Relaxed point defects in ZrSnO3 (R-3)

Each is one defect in a periodic cell, named by the atoms that it adds and removes. Nearby atoms may have rearranged, and its site needn't be the most stable one. Unless it was free, the lattice is the bulk crystal's, which may come from another functional.

One interstitial C atom (CO36Sn12Zr12, charge +2), loosely relaxed in HSE06:
61
Lattice="-2.7123 -7.8298 6.7609 -8.137 1.566 6.7609 -8.137 -1.566 -6.7609" pbc="T T T"
O -9.924 -1.535 -4.46
Zr -8.176 -1.597 -3.319
O -11.825 -1.54 -2.357
O -9.038 -3.161 -2.248
O -6.381 -1.544 -2.209
Sn -10.926 -3.108 -1.19
Sn -5.419 -3.193 -1.144
Sn -10.898 -6.338 1.232
Sn -8.187 -1.616 1.179
Sn -2.692 -1.609 1.187
Sn -13.585 -1.495 1.272
O -7.297 -6.352 2.209
O -12.72 -3.209 2.244
O -4.612 -1.629 2.228
O -7.219 0.037 2.173
O -9.928 -7.925 2.335
O -12.745 -6.265 2.319
O -15.36 -4.652 2.307
O -4.541 -4.655 2.316
O -9.917 -4.635 2.307
O -1.794 -3.179 2.312
O -7.317 -3.151 2.404
O -15.421 -1.572 2.358
O -9.943 -1.615 2.409
O -12.617 0 2.369
Zr -8.08 -4.878 3.211
Zr -11.028 -3.154 3.212
Zr -5.413 -0.036 3.205
Zr -13.572 -7.86 3.382
Zr -2.752 -4.68 3.41
Zr -16.305 -3.143 3.428
Zr -5.48 -3.139 3.446
Zr -8.167 -7.932 3.456
Zr -13.642 -4.766 3.47
Zr -10.827 -0.025 3.49
O -8.985 -6.258 4.449
O -3.564 -6.298 4.399
O -11.783 -4.638 4.445
O -11.818 -7.878 4.495
O -6.363 -7.882 4.5
O -14.467 -6.311 4.517
O -17.226 -4.694 4.493
O -6.418 -4.692 4.456
O -14.513 -3.207 4.516
O -3.692 -3.19 4.502
O -11.7 -1.635 4.482
O -6.212 -1.494 4.482
O -9.053 0.19 4.457
O -9.17 -3.285 4.941
Sn -10.859 -6.275 5.545
Sn -16.353 -6.33 5.569
Sn -5.394 -6.277 5.551
Sn -7.512 -0.413 5.743
C -8.913 -2.863 6.007
Sn -13.518 -4.701 7.909
Sn -8.106 -4.629 7.955
O -12.684 -6.37 8.978
O -7.251 -6.248 9.042
O -9.963 -4.655 9.006
Zr -10.885 -6.233 9.924
O -9.229 -6.536 11.303

One interstitial C atom (CO36Sn12Zr12, charge +1, atomic moments summing to 0.6 μB), loosely relaxed in HSE06:
61
Lattice="-2.7123 -7.8298 6.7609 -8.137 1.566 6.7609 -8.137 -1.566 -6.7609" pbc="T T T"
O -9.899 -1.534 -4.509
Zr -8.163 -1.572 -3.343
O -11.793 -1.514 -2.389
O -9.031 -3.143 -2.275
O -6.385 -1.546 -2.206
Sn -10.916 -3.084 -1.22
Sn -5.459 -3.211 -1.145
Sn -10.829 -6.304 1.217
Sn -8.202 -1.6 1.227
Sn -2.73 -1.589 1.171
Sn -13.546 -1.476 1.249
O -12.721 -6.246 2.247
O -15.386 -4.625 2.228
O -4.623 -1.606 2.234
O -7.239 0.033 2.235
O -9.895 -7.905 2.334
O -7.292 -6.325 2.294
O -4.555 -4.652 2.315
O -9.914 -4.64 2.326
O -12.673 -3.187 2.273
O -1.805 -3.156 2.282
O -15.399 -1.552 2.346
O -7.311 -3.154 2.411
O -12.586 0.008 2.411
O -9.948 -1.611 2.459
Zr -5.422 0.014 3.249
Zr -13.577 -7.84 3.283
Zr -8.104 -4.835 3.313
Zr -10.988 -3.168 3.316
Zr -13.64 -4.745 3.384
Zr -2.753 -4.671 3.37
Zr -16.311 -3.121 3.393
Zr -5.475 -3.114 3.437
Zr -8.141 -7.914 3.481
Zr -10.807 -0.027 3.556
O -11.829 -7.865 4.446
O -14.467 -6.302 4.42
O -3.554 -6.263 4.435
O -17.225 -4.671 4.444
O -11.842 -4.679 4.449
O -8.992 -6.287 4.495
O -6.391 -4.665 4.49
O -14.528 -3.22 4.481
O -3.676 -3.169 4.478
O -11.709 -1.633 4.538
O -6.209 -1.488 4.506
O -9.009 0.138 4.546
O -6.352 -7.878 4.557
O -9.215 -3.44 4.805
Sn -16.319 -6.309 5.524
Sn -10.899 -6.285 5.55
Sn -5.382 -6.247 5.587
Sn -7.699 -0.881 5.892
C -8.972 -2.99 5.95
Sn -8.189 -4.585 7.884
Sn -13.539 -4.741 7.971
O -7.231 -6.279 8.945
O -10.019 -4.657 8.972
O -12.673 -6.371 9.075
Zr -10.851 -6.236 10.044
O -9.092 -6.339 11.175

One interstitial C atom (CO36Sn12Zr12, atomic moments summing to 1.2 μB), loosely relaxed in HSE06:
61
Lattice="-2.7123 -7.8298 6.7609 -8.137 1.566 6.7609 -8.137 -1.566 -6.7609" pbc="T T T"
O -9.981 -1.54 -4.544
Zr -8.219 -1.516 -3.436
O -6.397 -1.656 -2.464
O -8.959 -3.148 -2.379
O -11.736 -1.51 -2.362
Sn -5.533 -3.194 -1.264
Sn -10.807 -3.111 -1.239
C -15.075 -1.686 0.828
Sn -12.801 -1.521 0.856
Sn -10.796 -6.227 1.131
Sn -2.833 -1.617 1.207
Sn -8.172 -1.604 1.315
O -15.727 -1.58 1.968
O -12.738 -6.27 2.134
O -9.928 -7.918 2.201
O -15.43 -4.663 2.172
O -12.531 -3.215 2.168
O -7.287 -6.31 2.303
O -9.906 -4.692 2.291
O -1.883 -3.218 2.29
O -4.675 -1.619 2.329
O -12.483 0.02 2.291
O -4.583 -4.662 2.384
O -7.249 0.004 2.396
O -7.295 -3.161 2.48
O -9.96 -1.587 2.458
Zr -13.621 -7.797 3.244
Zr -13.58 -4.663 3.163
Zr -8.136 -7.916 3.279
Zr -2.815 -4.719 3.428
Zr -16.373 -3.229 3.357
Zr -5.427 -0.01 3.407
Zr -8.196 -4.784 3.506
Zr -10.834 -3.2 3.482
Zr -5.509 -3.145 3.513
Zr -10.817 -0.037 3.587
O -14.448 -6.237 4.329
O -14.527 -3.144 4.267
O -11.827 -7.871 4.377
O -11.911 -4.724 4.406
O -6.434 -7.924 4.541
O -9.042 -6.434 4.455
O -17.229 -4.66 4.477
O -3.67 -3.168 4.525
O -11.753 -1.627 4.538
O -3.586 -6.271 4.556
O -6.381 -4.703 4.577
O -9.251 -3.525 4.635
O -6.196 -1.513 4.669
O -9.045 0.126 4.674
Sn -16.197 -6.277 5.541
Sn -10.907 -6.27 5.512
Sn -5.466 -6.333 5.639
Sn -7.962 -1.366 5.87
Sn -8.28 -4.729 7.9
Sn -13.561 -4.759 8.038
O -7.278 -6.351 8.985
O -10.076 -4.696 9.079
O -12.64 -6.351 9.175
Zr -10.854 -6.269 10.22
O -9.029 -6.286 11.25

One interstitial C atom (CO36Sn12Zr12, charge -2), relaxed in HSE06:
61
Lattice="-2.7123 -7.8298 6.7609 -8.137 1.566 6.7609 -8.137 -1.566 -6.7609" pbc="T T T"
O -9.886 -1.485 -4.273
Zr -8.1 -1.541 -3.154
O -8.974 -3.112 -2.079
O -11.759 -1.502 -2.104
O -6.345 -1.395 -2.11
Sn -5.251 -3.022 -1.15
Sn -10.898 -3.202 -1.072
Sn -8.465 -0.732 0.992
Sn -10.944 -6.322 1.28
Sn -13.683 -1.694 1.309
Sn -2.594 -1.511 1.341
O -7.254 -6.311 2.166
O -4.321 -4.56 2.246
O -7.003 -3.356 2.151
O -10.072 -1.665 2.165
O -6.964 0.111 2.229
O -9.926 -4.748 2.282
O -9.963 -7.903 2.352
O -12.731 -6.246 2.449
O -12.647 -3.264 2.368
O -1.715 -3.137 2.441
O -15.495 -1.555 2.449
O -4.427 -1.493 2.392
O -15.303 -4.614 2.481
O -12.903 -0.235 2.526
Zr -8.029 -4.683 3.209
Zr -10.848 -0.031 3.211
Zr -8.099 -7.833 3.29
Zr -10.791 -3.15 3.344
Zr -5.385 -3.115 3.28
Zr -2.676 -4.713 3.471
Zr -5.401 0.034 3.52
Zr -13.532 -7.811 3.577
Zr -13.535 -4.679 3.601
Zr -16.263 -3.117 3.579
O -6.277 -7.864 4.31
O -9.012 -0.012 4.335
O -8.84 -6.264 4.418
O -3.59 -6.316 4.394
O -6.282 -4.687 4.388
O -8.977 -3.197 4.362
O -6.28 -1.596 4.45
O -11.559 -1.612 4.498
O -11.724 -7.791 4.621
O -17.196 -4.642 4.647
O -11.699 -4.633 4.576
O -3.632 -3.213 4.552
O -14.43 -3.095 4.612
O -14.416 -6.246 4.664
Sn -5.423 -6.295 5.474
Sn -8.163 -1.565 5.48
Sn -10.599 -6.166 5.581
Sn -16.34 -6.344 5.685
Sn -13.459 -4.578 7.826
O -13.67 -6.978 8.069
Sn -8.012 -4.654 8.092
C -12.414 -6.586 8.508
O -9.856 -4.625 9.108
O -7.131 -6.264 9.21
Zr -10.89 -6.303 9.942
O -9.1 -6.321 11.304

One interstitial C atom (CO36Sn12Zr12, charge -1, atomic moments summing to 0.6 μB), loosely relaxed in HSE06:
61
Lattice="-2.7123 -7.8298 6.7609 -8.137 1.566 6.7609 -8.137 -1.566 -6.7609" pbc="T T T"
O -9.907 -1.497 -4.33
Zr -8.108 -1.537 -3.241
O -11.786 -1.501 -2.161
O -6.328 -1.424 -2.206
O -8.963 -3.102 -2.139
Sn -5.269 -3.013 -1.191
Sn -10.853 -3.124 -1.086
Sn -8.024 -1.609 1.185
Sn -10.909 -6.27 1.276
Sn -13.652 -1.703 1.267
Sn -2.67 -1.527 1.318
O -7.279 -6.236 2.213
O -9.893 -1.71 2.25
O -9.952 -7.875 2.325
O -9.896 -4.723 2.347
O -4.384 -4.483 2.294
O -7.127 -3.2 2.303
O -7.112 0.02 2.258
O -12.721 -6.248 2.425
O -15.296 -4.607 2.436
O -12.604 -3.251 2.373
O -1.735 -3.127 2.412
O -15.471 -1.554 2.392
O -4.519 -1.52 2.392
O -12.82 -0.172 2.393
Zr -10.799 -0.064 3.128
Zr -8.084 -7.85 3.27
Zr -8.077 -4.725 3.394
Zr -2.666 -4.682 3.445
Zr -10.798 -3.171 3.427
Zr -13.55 -7.817 3.522
Zr -16.249 -3.104 3.531
Zr -5.377 -3.09 3.463
Zr -5.434 0.042 3.472
Zr -13.533 -4.685 3.566
O -6.258 -7.895 4.254
O -3.591 -6.288 4.385
O -9.046 0.042 4.352
O -8.861 -6.306 4.479
O -6.281 -4.692 4.461
O -9.008 -3.208 4.498
O -11.584 -1.572 4.458
O -6.289 -1.554 4.526
O -11.751 -7.841 4.592
O -14.425 -6.25 4.615
O -11.716 -4.657 4.601
O -17.195 -4.626 4.604
O -3.618 -3.173 4.579
O -14.43 -3.084 4.56
Sn -5.41 -6.381 5.479
Sn -8.201 -1.49 5.538
Sn -16.329 -6.32 5.649
Sn -10.692 -6.278 5.64
Sn -13.538 -4.336 7.812
O -13.478 -7.005 7.961
Sn -8.028 -4.635 8.053
C -12.54 -6.298 8.551
O -9.877 -4.608 9.091
O -7.166 -6.278 9.159
Zr -10.884 -6.26 9.987
O -9.113 -6.304 11.257

One interstitial C atom (CO36Sn12Zr12, charge +3, atomic moments summing to 0.5 μB), loosely relaxed in HSE06:
61
Lattice="-2.7123 -7.8298 6.7609 -8.137 1.566 6.7609 -8.137 -1.566 -6.7609" pbc="T T T"
O -9.822 -1.604 -4.519
Zr -8.107 -1.644 -3.544
O -8.729 -3.257 -2.32
O -6.025 -1.885 -2.309
O -11.673 -1.58 -2.317
Sn -10.762 -3.191 -1.236
Sn -7.434 -4.167 -0.626
Sn -13.564 -1.772 0.976
Sn -2.823 -1.548 1.076
Sn -10.763 -6.232 1.192
Sn -8.132 -1.49 1.238
O -15.244 -4.754 2.061
O -1.84 -3.154 2.135
O -15.337 -1.615 2.102
O -9.79 -7.924 2.304
O -12.605 -6.305 2.301
O -7.302 -6.138 2.342
O -4.54 -4.613 2.257
O -12.665 -3.181 2.259
O -4.594 -1.56 2.258
O -7.161 0.058 2.315
O -9.909 -4.575 2.372
O -7.253 -3.08 2.408
O -10.081 -1.484 2.365
O -12.79 -0.238 2.717
Zr -16.259 -3.265 2.99
Zr -2.719 -4.67 3.296
Zr -10.897 -3.136 3.326
Zr -13.476 -7.871 3.353
Zr -8.116 -7.542 3.409
Zr -13.56 -4.764 3.377
Zr -5.401 -3.088 3.393
Zr -5.344 0.011 3.409
Zr -10.621 0.173 3.43
Zr -8.139 -4.505 3.551
C -13.078 -0.736 3.937
O -17.179 -4.678 4.246
O -11.644 -7.999 4.412
O -6.34 -7.82 4.444
O -3.529 -6.24 4.405
O -14.714 -3.426 4.387
O -3.596 -3.17 4.437
O -14.333 -6.34 4.459
O -9.011 -6.215 4.549
O -11.804 -4.605 4.473
O -6.349 -4.586 4.539
O -6.207 -1.528 4.534
O -12.156 -1.418 4.483
O -8.995 0.125 4.525
O -9.176 -3.041 4.55
Sn -16.221 -6.136 5.523
Sn -10.967 -6.283 5.576
Sn -5.328 -6.208 5.575
Sn -8.056 -1.503 5.608
Sn -8.075 -4.848 7.833
Sn -13.546 -4.582 7.918
O -9.991 -4.68 8.92
O -7.108 -6.365 9.014
O -12.608 -6.281 9.012
Zr -10.681 -6.164 10.099
O -8.981 -6.251 11.203

One interstitial S atom (O36SSn12Zr12, charge -2), loosely relaxed in r2SCAN+rVV10:
61
Lattice="-2.7123 -7.8298 6.7609 -8.137 1.566 6.7609 -8.137 -1.566 -6.7609" pbc="T T T"
O -9.839 -1.497 -4.434
Zr -8.126 -1.514 -3.26
O -11.699 -1.576 -2.24
O -6.284 -1.486 -2.239
O -8.87 -3.079 -2.095
Sn -10.85 -3.255 -1.203
Sn -5.345 -3.156 -1.176
Sn -10.849 -6.311 1.164
Sn -13.619 -1.53 1.168
Sn -8.074 -1.543 1.2
Sn -2.725 -1.499 1.191
O -12.725 -6.274 2.219
O -7.284 -6.261 2.231
O -9.916 -4.668 2.217
O -15.382 -4.543 2.221
O -12.651 -3.179 2.208
O -10.001 -1.557 2.206
O -12.633 0.085 2.237
O -9.914 -7.864 2.308
O -4.611 -4.763 2.33
O -7.165 -3.176 2.254
O -4.578 -1.609 2.277
O -15.391 -1.508 2.349
O -7.223 -0.04 2.414
O -1.782 -2.857 2.504
Zr -2.653 -4.707 2.991
Zr -13.599 -4.713 3.288
Zr -8.116 -4.68 3.316
Zr -10.859 -3.138 3.308
Zr -10.844 0.003 3.314
Zr -13.59 -7.848 3.355
Zr -8.118 -7.805 3.382
Zr -5.395 -0.05 3.445
Zr -5.387 -3.153 3.46
Zr -16.266 -3.074 3.461
O -9.044 -3.129 4.35
O -6.317 -7.841 4.431
O -14.464 -6.246 4.421
O -3.531 -6.215 4.394
O -17.218 -4.659 4.375
O -11.79 -4.672 4.368
O -3.576 -3.287 4.407
O -11.738 -1.568 4.373
O -11.778 -7.808 4.506
O -8.985 -6.225 4.461
O -6.396 -4.68 4.504
O -14.441 -3.189 4.495
O -6.138 -1.642 4.568
O -9.156 0.028 4.557
Sn -16.311 -6.203 5.529
Sn -5.344 -6.243 5.533
Sn -10.841 -6.166 5.579
Sn -8.291 -1.631 5.68
S -10.458 -3.086 7.058
Sn -8.281 -4.544 7.779
Sn -13.528 -4.745 7.905
O -12.559 -6.334 9.026
O -7.158 -6.469 9.076
O -9.803 -4.9 9.198
Zr -10.822 -6.291 10.282
O -9.049 -6.39 11.384

One interstitial S atom (O36SSn12Zr12), loosely relaxed in r2SCAN+rVV10:
61
Lattice="-2.7123 -7.8298 6.7609 -8.137 1.566 6.7609 -8.137 -1.566 -6.7609" pbc="T T T"
O -9.858 -1.533 -4.246
Zr -8.128 -1.566 -3.081
O -11.851 -1.568 -2.184
O -6.236 -1.445 -2.175
O -9.155 -6.268 -1.985
O -9.007 -3.091 -1.912
Sn -5.164 -3.034 -1.155
Sn -11.049 -3.184 -1.05
Sn -8.074 -1.53 1
Sn -11.041 -6.448 1.212
Sn -13.879 -1.723 1.21
Sn -2.518 -1.563 1.3
O -7.277 -6.327 2.067
O -9.992 -4.755 2.102
O -7.191 -3.19 2.089
O -9.989 -1.608 2.052
O -4.398 -4.666 2.239
O -12.693 0.001 2.17
O -7.167 0.053 2.172
O -10.009 -7.964 2.35
O -12.804 -3.271 2.298
O -4.532 -1.571 2.273
O -12.773 -6.266 2.451
O -15.424 -4.7 2.7
O -1.798 -3.05 2.694
O -15.43 -1.605 2.661
Zr -8.14 -4.769 3.102
Zr -10.925 -3.179 3.106
Zr -10.882 -0.012 3.101
Zr -5.409 -3.175 3.234
Zr -8.15 -7.868 3.257
Zr -5.381 0.013 3.284
Zr -2.709 -4.69 3.543
Zr -13.553 -7.846 3.564
Zr -13.595 -4.723 3.644
Zr -16.287 -3.131 3.815
O -9.087 -3.218 4.203
O -6.313 -7.904 4.28
O -8.934 -6.238 4.341
O -6.41 -4.704 4.274
O -11.613 -1.576 4.296
O -6.325 -1.604 4.344
O -9.084 0.014 4.252
O -3.624 -6.355 4.43
O -11.677 -4.59 4.474
O -3.813 -3.241 4.581
O -11.736 -7.791 4.666
O -14.393 -6.322 4.737
O -14.42 -3.155 4.765
Sn -8.21 -1.612 4.98
Sn -5.524 -6.302 5.453
Sn -10.671 -6.134 5.58
Sn -16.356 -6.455 5.706
S -8.275 -1.687 7.198
Sn -13.473 -4.649 7.806
Sn -8.05 -4.515 8.017
O -12.59 -6.315 8.835
O -9.955 -4.59 9.075
O -7.126 -6.282 9.157
Zr -10.828 -6.221 9.981
O -9.13 -6.367 11.194

One interstitial S atom (O36SSn12Zr12, charge +2), loosely relaxed in r2SCAN+rVV10:
61
Lattice="-2.7123 -7.8298 6.7609 -8.137 1.566 6.7609 -8.137 -1.566 -6.7609" pbc="T T T"
O -9.958 -1.522 -4.478
Zr -8.095 -1.561 -3.511
O -6.297 -1.515 -2.474
O -8.913 -3.053 -2.301
O -11.707 -1.404 -2.178
O -8.998 -6.059 -2.077
Sn -5.4 -3.162 -1.35
Sn -10.724 -2.994 -1.1
Sn -10.889 -6.311 0.973
Sn -13.614 -1.488 1.022
Sn -7.958 -1.257 1.222
Sn -2.82 -1.619 1.28
O -9.903 -4.683 2.034
O -12.661 -3.17 1.981
O -9.92 -7.849 2.139
O -12.754 -6.306 2.105
O -7.14 -6.238 2.138
O -15.513 -4.731 2.126
O -12.533 0.055 2.147
O -7.133 -3.034 2.22
O -15.495 -1.568 2.154
O -9.896 -1.437 2.177
O -4.426 -4.641 2.486
O -1.912 -3.196 2.459
O -4.607 -1.467 2.455
O -7.204 0.199 2.584
Zr -10.835 -3.069 3.014
Zr -8.072 -7.84 3.149
Zr -13.614 -4.659 3.08
Zr -8.088 -4.63 3.079
Zr -13.574 -7.805 3.319
Zr -16.338 -3.094 3.361
Zr -10.818 0.011 3.401
Zr -5.432 -3.074 3.472
Zr -5.458 0.019 3.691
Zr -2.757 -4.632 3.786
O -11.803 -4.624 4.125
O -9.146 -3.245 4.241
O -14.37 -6.167 4.349
O -8.923 -6.232 4.274
O -14.449 -3.169 4.253
O -11.714 -1.646 4.284
O -6.432 -7.879 4.44
O -11.718 -7.756 4.419
O -6.478 -4.615 4.433
O -6.35 -1.581 4.634
O -3.698 -3.043 4.695
O -9.137 -0.046 4.678
O -3.718 -6.217 4.809
Sn -10.766 -6.097 4.964
Sn -5.748 -6.233 5.624
Sn -8.302 -1.827 5.602
Sn -16.048 -6.099 5.683
S -10.568 -5.042 7.046
Sn -13.273 -4.676 8.062
Sn -8.403 -4.825 8.298
O -7.31 -6.307 9.117
O -12.525 -6.221 9.283
O -9.937 -4.649 9.597
Zr -10.882 -6.245 10.617
O -9.015 -6.254 11.57

One interstitial S atom (O36SSn12Zr12, charge -1, atomic moments summing to 0.7 μB), loosely relaxed in r2SCAN+rVV10:
61
Lattice="-2.7123 -7.8298 6.7609 -8.137 1.566 6.7609 -8.137 -1.566 -6.7609" pbc="T T T"
O -9.871 -1.47 -4.347
Zr -8.131 -1.516 -3.209
O -11.748 -1.595 -2.168
O -6.268 -1.486 -2.232
O -8.874 -3.086 -2.055
Sn -10.855 -3.296 -1.162
Sn -5.296 -3.139 -1.177
Sn -8.054 -1.509 1.147
Sn -10.927 -6.378 1.174
Sn -13.67 -1.552 1.17
Sn -2.726 -1.435 1.258
O -7.262 -6.3 2.171
O -9.939 -4.711 2.158
O -4.543 -4.709 2.233
O -12.683 -3.191 2.196
O -7.149 -3.191 2.17
O -9.999 -1.553 2.151
O -12.646 0.051 2.22
O -9.934 -7.882 2.333
O -12.76 -6.299 2.304
O -15.371 -4.573 2.287
O -4.596 -1.563 2.337
O -15.425 -1.505 2.368
O -7.206 -0.014 2.397
O -1.797 -2.836 2.549
Zr -2.637 -4.681 3.036
Zr -8.119 -4.711 3.202
Zr -10.868 -3.153 3.212
Zr -10.85 -0.009 3.279
Zr -8.115 -7.822 3.369
Zr -13.588 -4.705 3.361
Zr -5.405 -3.172 3.408
Zr -13.587 -7.844 3.502
Zr -16.256 -3.068 3.492
Zr -5.428 -0.035 3.502
O -9.021 -3.137 4.227
O -11.7 -1.588 4.337
O -6.307 -7.858 4.404
O -8.961 -6.217 4.417
O -3.55 -6.199 4.364
O -17.233 -4.656 4.405
O -6.401 -4.698 4.416
O -11.75 -4.643 4.38
O -3.631 -3.29 4.421
O -14.454 -6.222 4.525
O -14.437 -3.162 4.524
O -9.122 -0.015 4.521
O -11.762 -7.798 4.585
O -6.307 -1.674 4.563
Sn -5.368 -6.231 5.497
Sn -8.302 -1.684 5.52
Sn -16.347 -6.199 5.586
Sn -10.775 -6.126 5.578
S -10.191 -2.969 6.964
Sn -13.524 -4.753 7.873
Sn -8.116 -4.671 7.889
O -12.568 -6.333 9.004
O -9.837 -4.865 9.143
O -7.195 -6.397 9.198
Zr -10.84 -6.267 10.24
O -9.096 -6.365 11.394

One interstitial S atom (O36SSn12Zr12, charge +1, atomic moments summing to 0.8 μB), loosely relaxed in r2SCAN+rVV10:
61
Lattice="-2.7123 -7.8298 6.7609 -8.137 1.566 6.7609 -8.137 -1.566 -6.7609" pbc="T T T"
O -9.884 -1.524 -4.257
Zr -8.123 -1.56 -3.095
O -11.846 -1.544 -2.18
O -6.232 -1.458 -2.218
O -9.126 -6.268 -1.975
O -8.993 -3.068 -1.907
Sn -5.119 -2.998 -1.17
Sn -11.028 -3.164 -1.036
Sn -8.044 -1.53 0.995
Sn -11.058 -6.445 1.192
Sn -13.866 -1.721 1.238
Sn -2.526 -1.572 1.424
O -7.256 -6.346 2.034
O -9.967 -1.609 2.032
O -9.979 -4.767 2.073
O -7.145 -3.19 2.081
O -12.706 -0.06 2.132
O -7.149 0.051 2.189
O -10.016 -7.969 2.322
O -4.374 -4.653 2.269
O -12.782 -3.252 2.304
O -4.483 -1.564 2.293
O -12.784 -6.252 2.448
O -15.476 -1.612 2.615
O -15.395 -4.643 2.673
O -1.821 -3.033 2.769
Zr -8.121 -4.777 3.055
Zr -10.889 -3.186 3.091
Zr -10.873 -0.023 3.068
Zr -8.146 -7.88 3.209
Zr -5.405 -3.189 3.269
Zr -5.388 0.027 3.325
Zr -13.551 -7.811 3.582
Zr -2.711 -4.702 3.605
Zr -13.565 -4.695 3.652
Zr -16.267 -3.114 3.84
O -6.318 -7.927 4.248
O -9.05 -3.233 4.156
O -9.085 0.011 4.25
O -8.91 -6.252 4.298
O -6.397 -4.73 4.268
O -11.58 -1.577 4.276
O -3.639 -6.37 4.446
O -6.338 -1.604 4.391
O -11.647 -4.596 4.461
O -11.732 -7.778 4.646
O -3.812 -3.242 4.619
O -14.402 -6.291 4.728
O -14.394 -3.113 4.764
Sn -8.234 -1.623 4.984
Sn -5.551 -6.342 5.44
Sn -10.631 -6.131 5.562
Sn -16.347 -6.451 5.722
S -8.841 -1.836 7.159
Sn -13.438 -4.631 7.802
Sn -8.03 -4.498 8.087
O -12.575 -6.314 8.824
O -9.917 -4.586 9.108
O -7.159 -6.249 9.156
Zr -10.83 -6.228 9.978
O -9.134 -6.37 11.21

One interstitial S atom (O36SSn12Zr12), loosely relaxed in HSE06:
61
Lattice="-2.7123 -7.8298 6.7609 -8.137 1.566 6.7609 -8.137 -1.566 -6.7609" pbc="T T T"
O -9.854 -1.527 -4.242
Zr -8.129 -1.563 -3.084
O -11.851 -1.567 -2.192
O -6.24 -1.446 -2.185
O -9.156 -6.259 -2.011
O -8.997 -3.095 -1.934
Sn -5.171 -3.043 -1.172
Sn -11.038 -3.187 -1.073
Sn -8.08 -1.53 1.017
Sn -11.033 -6.44 1.233
Sn -13.883 -1.731 1.217
Sn -2.511 -1.57 1.317
O -7.288 -6.32 2.086
O -9.987 -4.741 2.115
O -7.192 -3.188 2.098
O -9.997 -1.603 2.065
O -12.685 0.009 2.176
O -7.168 0.053 2.18
O -4.41 -4.661 2.25
O -12.79 -3.274 2.304
O -4.54 -1.571 2.283
O -9.999 -7.964 2.359
O -12.775 -6.271 2.456
O -15.408 -4.692 2.694
O -1.797 -3.069 2.689
O -15.431 -1.597 2.659
Zr -8.139 -4.759 3.114
Zr -10.918 -3.176 3.115
Zr -10.885 -0.013 3.114
Zr -5.417 -3.172 3.24
Zr -8.142 -7.871 3.262
Zr -5.386 0.009 3.291
Zr -2.716 -4.694 3.535
Zr -13.554 -7.846 3.563
Zr -13.588 -4.725 3.639
Zr -16.286 -3.128 3.796
O -9.083 -3.205 4.201
O -6.314 -7.906 4.287
O -8.93 -6.238 4.336
O -6.413 -4.694 4.278
O -11.616 -1.577 4.29
O -6.337 -1.605 4.337
O -9.079 0.006 4.251
O -3.615 -6.357 4.423
O -11.677 -4.59 4.466
O -3.811 -3.242 4.565
O -11.742 -7.802 4.657
O -14.39 -6.32 4.723
O -14.426 -3.166 4.745
Sn -8.206 -1.611 4.972
Sn -5.518 -6.296 5.441
Sn -10.677 -6.144 5.565
Sn -16.36 -6.448 5.676
S -8.274 -1.679 7.211
Sn -13.481 -4.652 7.832
Sn -8.056 -4.506 8.028
O -12.592 -6.32 8.853
O -9.965 -4.599 9.084
O -7.125 -6.297 9.159
Zr -10.829 -6.227 9.985
O -9.132 -6.367 11.184

One interstitial S atom (O36SSn12Zr12, charge -1, atomic moments summing to 0.7 μB), relaxed in HSE06:
61
Lattice="-2.7123 -7.8298 6.7609 -8.137 1.566 6.7609 -8.137 -1.566 -6.7609" pbc="T T T"
O -9.886 -1.491 -4.466
Zr -8.131 -1.519 -3.321
O -11.736 -1.551 -2.288
O -6.322 -1.477 -2.268
O -8.918 -3.094 -2.191
Sn -10.87 -3.249 -1.256
Sn -5.385 -3.128 -1.206
Sn -10.876 -6.29 1.178
Sn -13.596 -1.537 1.191
Sn -8.112 -1.494 1.202
Sn -2.7 -1.486 1.185
O -7.269 -6.271 2.219
O -9.921 -4.659 2.212
O -4.531 -4.722 2.235
O -12.648 -3.187 2.242
O -7.154 -3.175 2.184
O -10.035 -1.535 2.222
O -4.567 -1.537 2.249
O -9.921 -7.853 2.299
O -12.748 -6.262 2.251
O -15.362 -4.623 2.256
O -15.41 -1.524 2.32
O -12.634 0.08 2.274
O -1.773 -2.965 2.398
O -7.232 0.004 2.417
Zr -2.647 -4.735 3.057
Zr -8.106 -4.668 3.26
Zr -10.844 -3.13 3.309
Zr -5.375 -3.138 3.337
Zr -13.566 -7.83 3.39
Zr -8.129 -7.788 3.377
Zr -13.565 -4.696 3.351
Zr -16.271 -3.081 3.435
Zr -10.863 0.002 3.358
Zr -5.427 -0.031 3.446
O -3.591 -3.263 4.344
O -9.007 -3.113 4.284
O -6.346 -7.839 4.446
O -14.451 -6.251 4.447
O -8.952 -6.197 4.445
O -3.571 -6.211 4.417
O -11.771 -4.661 4.392
O -17.216 -4.623 4.407
O -6.367 -4.64 4.419
O -11.723 -1.585 4.411
O -11.804 -7.846 4.461
O -14.468 -3.177 4.482
O -6.162 -1.645 4.485
O -9.152 -0.002 4.581
Sn -16.315 -6.211 5.539
Sn -5.41 -6.198 5.504
Sn -10.802 -6.158 5.592
Sn -8.182 -1.668 5.618
S -10.2 -3.434 7.035
Sn -13.508 -4.787 7.916
Sn -8.187 -4.663 8.057
O -12.562 -6.337 9.085
O -7.227 -6.329 9.062
O -9.758 -4.919 9.362
Zr -10.858 -6.317 10.36
O -9.07 -6.443 11.44
